Relaxed structures: Pm-3m SrZrO3(110) on I-42d CuInSe2(101)

3 cells of SrZrO3(110) on 2 of CuInSe2(101), with [1-10] along [010]; the film is strained by +4.5% and −1.2% in the plane and −0.4% along its normal. The learned potential PET-MAD placed the film on the substrate, for up to three pairs of terminations. DFT then relaxed up to 6 Å on each side of the interface, with the rest of the substrate held and the rest of the film rigid, and the same atoms of each slab alone.

The interface (20 Cu, 20 In, 63 O, 40 Se, 21 Sr and 21 Zr atoms), relaxed in r2SCAN+rVV10:
185
Lattice="5.7861 0 0 0 12.9748 0 0 0 60.48" pbc="T T F"
Se 1.609 2.059 7.56
Se 4.502 8.546 7.56
Cu 0.001 0.68 8.333
Cu 2.894 7.167 8.333
Cu 0.295 3.376 8.928
Cu 3.188 9.863 8.928
Se 1.304 5.729 9.107
Se 4.197 12.217 9.107
In 2.775 1.387 9.752
In 5.669 7.874 9.752
Se 4.431 3.284 10.566
Se 1.538 9.772 10.566
In 2.871 5.309 11.155
In 5.764 11.796 11.155
Se 1.455 0.802 11.958
Se 4.348 7.289 11.958
Cu 0 2.654 12.45
Cu 2.893 9.141 12.45
Se 1.272 4.598 13.097
Se 4.165 11.085 13.097
Cu 2.893 0.055 13.744
Cu 0 6.542 13.744
Se 4.34 1.922 14.235
Se 1.446 8.409 14.235
In 2.893 3.944 15.039
In 0 10.431 15.039
Se 4.514 5.888 15.686
Se 1.621 12.376 15.686
In 0 1.345 16.334
In 2.893 7.833 16.334
Se 1.446 3.368 17.137
Se 4.34 9.855 17.137
Cu 0 5.234 17.628
Cu 2.893 11.721 17.628
Se 4.165 0.691 18.276
Se 1.272 7.178 18.276
Cu 2.893 2.635 18.923
Cu 0 9.123 18.923
Se 4.34 4.502 19.414
Se 1.446 10.989 19.414
In 0 0.037 20.218
In 2.893 6.524 20.218
Se 1.621 1.981 20.865
Se 4.514 8.469 20.865
In 0 3.926 21.513
In 2.893 10.413 21.513
Se 1.446 5.948 22.316
Se 4.34 12.435 22.316
Cu 2.893 1.327 22.807
Cu 0 7.814 22.807
Se 4.165 3.271 23.455
Se 1.272 9.759 23.455
Cu 2.893 5.216 24.102
Cu 0 11.703 24.102
Se 1.446 0.595 24.593
Se 4.34 7.082 24.593
In 0 2.617 25.397
In 2.893 9.104 25.397
Se 1.621 4.561 26.044
Se 4.514 11.049 26.044
In 2.893 0.018 26.692
In 0 6.506 26.692
Se 4.375 1.991 27.525
Se 1.407 8.561 27.489
Cu 2.905 3.838 27.966
Cu 5.713 10.417 28.074
Se 4.1 5.861 28.541
Se 1.315 12.341 28.633
Cu 2.862 7.828 29.246
Cu 5.683 1.2 29.434
Se 1.416 3.077 29.712
Se 4.329 9.612 29.923
In 0.024 5.145 30.323
In 3.128 11.893 30.516
Se 1.734 6.906 31.185
Se 4.412 0.915 31.518
In 0.663 9.197 31.537
In 2.421 2.675 32.075
Se 1.098 11.607 32.087
Se 4.388 4.514 32.373
O 1.741 1.163 33.422
O 1.56 4.107 33.544
O 1.05 8.83 33.688
Sr 0.298 6.465 34.174
Sr 0.023 2.465 34.634
Zr 2.949 0.284 34.709
Zr 3 4.528 34.833
Zr 2.748 8.865 34.776
Sr 5.701 10.899 34.84
O 3.128 11.025 34.804
O 2.742 6.742 34.913
O 3.334 2.446 35.178
O 4.862 0.202 35.597
O 4.925 4.775 35.663
O 4.658 8.767 35.746
O 1.825 0.179 36.317
O 1.767 9.059 36.419
O 1.874 4.55 36.46
Zr 5.773 0.239 37.454
O 0.007 2.401 37.485
Zr 0.012 4.584 37.482
Zr 5.739 8.809 37.488
O 5.709 11.063 37.496
Sr 2.764 2.402 37.631
Sr 2.751 6.728 37.598
Sr 2.784 11.051 37.614
O 0.073 6.733 37.675
O 1.429 0.243 38.946
O 4.322 0.243 38.946
O 1.429 4.567 38.946
O 4.322 4.567 38.946
O 1.429 8.892 38.946
O 4.322 8.892 38.946
Zr 2.875 0.243 40.403
O 2.875 2.405 40.403
Sr 5.768 2.405 40.403
Zr 2.875 4.567 40.403
O 2.875 6.73 40.403
Sr 5.768 6.73 40.403
Zr 2.875 8.892 40.403
O 2.875 11.055 40.403
Sr 5.768 11.055 40.403
O 1.429 0.243 41.86
O 4.322 0.243 41.86
O 1.429 4.567 41.86
O 4.322 4.567 41.86
O 1.429 8.892 41.86
O 4.322 8.892 41.86
Zr 5.768 0.243 43.318
Sr 2.875 2.405 43.318
O 5.768 2.405 43.318
Zr 5.768 4.567 43.318
Sr 2.875 6.73 43.318
O 5.768 6.73 43.318
Zr 5.768 8.892 43.318
Sr 2.875 11.055 43.318
O 5.768 11.055 43.318
O 1.429 0.243 44.775
O 4.322 0.243 44.775
O 1.429 4.567 44.775
O 4.322 4.567 44.775
O 1.429 8.892 44.775
O 4.322 8.892 44.775
Zr 2.875 0.243 46.232
O 2.875 2.405 46.232
Sr 5.768 2.405 46.232
Zr 2.875 4.567 46.232
O 2.875 6.73 46.232
Sr 5.768 6.73 46.232
Zr 2.875 8.892 46.232
O 2.875 11.055 46.232
Sr 5.768 11.055 46.232
O 1.429 0.243 47.689
O 4.322 0.243 47.689
O 1.429 4.567 47.689
O 4.322 4.567 47.689
O 1.429 8.892 47.689
O 4.322 8.892 47.689
Sr 2.751 2.409 49.011
Sr 2.751 6.734 49.011
Sr 2.751 11.059 49.011
Zr 5.758 0.247 49.187
O 0.04 2.407 49.151
Zr 5.758 4.572 49.187
O 0.04 6.732 49.151
Zr 5.758 8.897 49.187
O 0.04 11.057 49.151
O 1.87 0.243 50.191
O 1.87 4.568 50.191
O 1.87 8.893 50.191
O 4.755 0.244 50.942
O 4.755 4.569 50.942
O 4.755 8.894 50.942
Zr 2.753 0.245 51.927
Zr 2.753 4.57 51.927
Zr 2.753 8.895 51.927
O 3.069 2.408 51.954
Sr 5.784 2.411 52.035
O 3.069 6.732 51.954
Sr 5.784 6.736 52.035
O 3.069 11.057 51.954
Sr 5.784 11.061 52.035
O 1.109 0.242 52.919
O 1.109 4.567 52.919
O 1.109 8.892 52.919

The strained slab of Pm-3m SrZrO3(110) alone (63 O, 21 Sr and 21 Zr atoms), relaxed in r2SCAN+rVV10:
105
Lattice="5.7861 0 0 0 12.9748 0 0 0 33.6" pbc="T T F"
O 1.145 0.253 7.193
O 1.146 4.578 7.193
O 1.146 8.903 7.193
Sr 0.014 2.416 8.086
Sr 0.019 6.74 8.087
Sr 0.016 11.066 8.086
Zr 2.773 0.254 8.201
O 3.085 2.415 8.194
Zr 2.773 4.577 8.203
O 3.074 6.74 8.206
Zr 2.773 8.905 8.203
O 3.082 11.066 8.197
O 4.77 0.252 9.176
O 4.77 4.578 9.175
O 4.77 8.902 9.175
O 1.871 0.255 9.927
O 1.872 4.57 9.928
O 1.872 8.908 9.929
Zr 5.767 0.254 10.938
Zr 5.767 4.577 10.939
Zr 5.767 8.904 10.939
O 0.031 2.414 10.963
O 0.038 6.739 10.959
O 0.033 11.065 10.962
Sr 2.775 2.415 11.103
Sr 2.771 6.741 11.099
Sr 2.773 11.068 11.102
O 1.437 0.251 12.43
O 4.33 0.251 12.43
O 1.437 4.576 12.43
O 4.33 4.576 12.43
O 1.437 8.901 12.43
O 4.33 8.901 12.43
Zr 2.883 0.251 13.887
O 2.883 2.414 13.887
Sr 5.776 2.414 13.887
Zr 2.883 4.576 13.887
O 2.883 6.739 13.887
Sr 5.776 6.739 13.887
Zr 2.883 8.901 13.887
O 2.883 11.063 13.887
Sr 5.776 11.063 13.887
O 1.437 0.251 15.344
O 4.33 0.251 15.344
O 1.437 4.576 15.344
O 4.33 4.576 15.344
O 1.437 8.901 15.344
O 4.33 8.901 15.344
Zr 5.776 0.251 16.801
Sr 2.883 2.414 16.801
O 5.776 2.414 16.801
Zr 5.776 4.576 16.801
Sr 2.883 6.739 16.801
O 5.776 6.739 16.801
Zr 5.776 8.901 16.801
Sr 2.883 11.063 16.801
O 5.776 11.063 16.801
O 1.437 0.251 18.259
O 4.33 0.251 18.259
O 1.437 4.576 18.259
O 4.33 4.576 18.259
O 1.437 8.901 18.259
O 4.33 8.901 18.259
Zr 2.883 0.251 19.716
O 2.883 2.414 19.716
Sr 5.776 2.414 19.716
Zr 2.883 4.576 19.716
O 2.883 6.739 19.716
Sr 5.776 6.739 19.716
Zr 2.883 8.901 19.716
O 2.883 11.063 19.716
Sr 5.776 11.063 19.716
O 1.437 0.251 21.173
O 4.33 0.251 21.173
O 1.437 4.576 21.173
O 4.33 4.576 21.173
O 1.437 8.901 21.173
O 4.33 8.901 21.173
Sr 2.759 2.417 22.494
Sr 2.759 6.742 22.494
Sr 2.759 11.067 22.494
O 0.048 2.415 22.635
O 0.048 6.74 22.635
O 0.048 11.065 22.635
Zr 5.766 0.256 22.671
Zr 5.766 4.581 22.671
Zr 5.766 8.906 22.671
O 1.877 0.252 23.675
O 1.877 4.577 23.675
O 1.877 8.902 23.675
O 4.763 0.253 24.425
O 4.763 4.577 24.425
O 4.763 8.902 24.425
Zr 2.76 0.254 25.41
O 3.077 2.416 25.438
Zr 2.76 4.579 25.41
O 3.077 6.741 25.438
Zr 2.76 8.903 25.41
O 3.077 11.066 25.438
Sr 0.005 2.42 25.519
Sr 0.005 6.745 25.519
Sr 0.005 11.07 25.519
O 1.117 0.251 26.402
O 1.117 4.576 26.402
O 1.117 8.901 26.402

The interface (20 Cu, 20 In, 63 O, 40 Se, 21 Sr and 21 Zr atoms), relaxed in r2SCAN+rVV10:
185
Lattice="5.7861 0 0 0 12.9748 0 0 0 60.48" pbc="T T F"
Se 1.385 5.8 7.326
Se 4.278 12.288 7.326
Se 4.601 3.359 8.494
Se 1.708 9.846 8.494
In 3.33 1.174 8.702
In 0.437 7.661 8.702
In 2.916 5.156 9.268
In 0.023 11.643 9.268
Se 1.32 0.78 10.229
Se 4.214 7.267 10.229
Cu 5.642 2.715 10.551
Cu 2.749 9.202 10.551
Se 1.292 4.567 11.264
Se 4.185 11.055 11.264
Cu 2.911 0.029 11.893
Cu 0.018 6.517 11.893
Se 4.328 1.921 12.42
Se 1.435 8.408 12.42
In 2.893 3.944 13.215
In 0 10.431 13.215
Se 4.514 5.888 13.862
Se 1.621 12.376 13.862
In 0 1.345 14.509
In 2.893 7.833 14.509
Se 1.446 3.368 15.313
Se 4.34 9.855 15.313
Cu 0 5.234 15.804
Cu 2.893 11.721 15.804
Se 4.165 0.691 16.452
Se 1.272 7.178 16.452
Cu 2.893 2.635 17.099
Cu 0 9.123 17.099
Se 4.34 4.502 17.59
Se 1.446 10.989 17.59
In 0 0.037 18.394
In 2.893 6.524 18.394
Se 1.621 1.981 19.041
Se 4.514 8.469 19.041
In 0 3.926 19.688
In 2.893 10.413 19.688
Se 1.446 5.948 20.492
Se 4.34 12.435 20.492
Cu 2.893 1.327 20.983
Cu 0 7.814 20.983
Se 4.165 3.271 21.63
Se 1.272 9.759 21.63
Cu 2.893 5.216 22.278
Cu 0 11.703 22.278
Se 1.446 0.595 22.769
Se 4.34 7.082 22.769
In 0 2.617 23.572
In 2.893 9.104 23.572
Se 1.621 4.561 24.22
Se 4.514 11.049 24.22
In 2.893 0.018 24.867
In 0 6.506 24.867
Se 4.34 2.041 25.671
Se 1.446 8.528 25.671
Cu 2.893 3.907 26.162
Cu 0 10.395 26.162
Se 4.165 5.851 26.809
Se 1.272 12.339 26.809
Cu 2.9 7.79 27.435
Cu 0.012 1.319 27.45
Se 4.332 9.67 27.887
Se 1.448 3.173 27.979
In 2.907 11.666 28.733
In 5.742 5.162 28.781
Se 4.415 0.717 29.347
Se 1.605 7.12 29.339
In 0.066 9.145 29.948
In 2.757 2.609 30.173
Se 4.321 4.585 30.927
Cu 3.292 6.709 30.896
Se 1.463 11.191 30.875
Cu 0.212 0.252 30.974
Se 4.391 8.493 31.86
Se 1.346 1.858 32.233
Cu 4.979 2.715 32.242
Cu 3.259 10.579 32.197
O 4.091 2.36 33.892
O 4.022 11.094 33.866
O 4.081 6.482 34.022
Sr 5.217 0.185 34.788
Sr 5.218 8.759 34.822
Sr 5.267 4.496 34.888
Zr 2.421 2.329 34.951
Zr 2.465 6.624 35.002
O 2.252 8.803 35.026
Zr 2.414 10.98 35.036
O 2.144 4.46 35.077
O 2.28 0.146 35.175
O 0.492 2.276 35.914
O 0.461 6.668 35.922
O 0.44 10.967 35.863
O 3.432 2.353 36.651
O 3.38 6.636 36.724
O 3.407 10.908 36.693
O 5.235 0.142 37.72
Zr 5.286 2.311 37.692
O 5.282 4.474 37.718
Zr 5.292 6.64 37.705
O 5.266 8.805 37.746
Zr 5.289 10.961 37.703
Sr 2.519 0.188 37.832
Sr 2.492 4.464 37.847
Sr 2.503 8.773 37.871
O 0.952 2.312 39.185
O 3.845 2.312 39.185
O 0.952 6.637 39.185
O 3.845 6.637 39.185
O 0.952 10.962 39.185
O 3.845 10.962 39.185
O 2.399 0.149 40.642
Sr 5.292 0.149 40.642
Zr 2.399 2.312 40.642
O 2.399 4.474 40.642
Sr 5.292 4.474 40.642
Zr 2.399 6.637 40.642
O 2.399 8.799 40.642
Sr 5.292 8.799 40.642
Zr 2.399 10.962 40.642
O 0.952 2.312 42.099
O 3.845 2.312 42.099
O 0.952 6.637 42.099
O 3.845 6.637 42.099
O 0.952 10.962 42.099
O 3.845 10.962 42.099
Sr 2.399 0.149 43.556
O 5.292 0.149 43.556
Zr 5.292 2.312 43.556
Sr 2.399 4.474 43.556
O 5.292 4.474 43.556
Zr 5.292 6.637 43.556
Sr 2.399 8.799 43.556
O 5.292 8.799 43.556
Zr 5.292 10.962 43.556
O 0.952 2.312 45.014
O 3.845 2.312 45.014
O 0.952 6.637 45.014
O 3.845 6.637 45.014
O 0.952 10.962 45.014
O 3.845 10.962 45.014
O 2.399 0.149 46.471
Sr 5.292 0.149 46.471
Zr 2.399 2.312 46.471
O 2.399 4.474 46.471
Sr 5.292 4.474 46.471
Zr 2.399 6.637 46.471
O 2.399 8.799 46.471
Sr 5.292 8.799 46.471
Zr 2.399 10.962 46.471
O 0.952 2.312 47.928
O 3.845 2.312 47.928
O 0.952 6.637 47.928
O 3.845 6.637 47.928
O 0.952 10.962 47.928
O 3.845 10.962 47.928
Sr 2.523 0.153 49.25
Sr 2.523 4.478 49.25
Sr 2.523 8.803 49.25
O 5.234 0.151 49.39
Zr 5.301 2.317 49.426
O 5.234 4.476 49.39
Zr 5.301 6.642 49.426
O 5.234 8.801 49.39
Zr 5.301 10.966 49.426
O 3.404 2.312 50.43
O 3.404 6.637 50.43
O 3.404 10.962 50.43
O 0.519 2.313 51.18
O 0.519 6.638 51.18
O 0.519 10.963 51.18
O 2.205 0.152 52.193
Zr 2.521 2.314 52.166
O 2.205 4.477 52.193
Zr 2.521 6.639 52.166
O 2.205 8.802 52.193
Zr 2.521 10.964 52.166
Sr 5.276 0.155 52.274
Sr 5.276 4.48 52.274
Sr 5.276 8.805 52.274
O 4.165 2.312 53.158
O 4.165 6.637 53.158
O 4.165 10.961 53.158
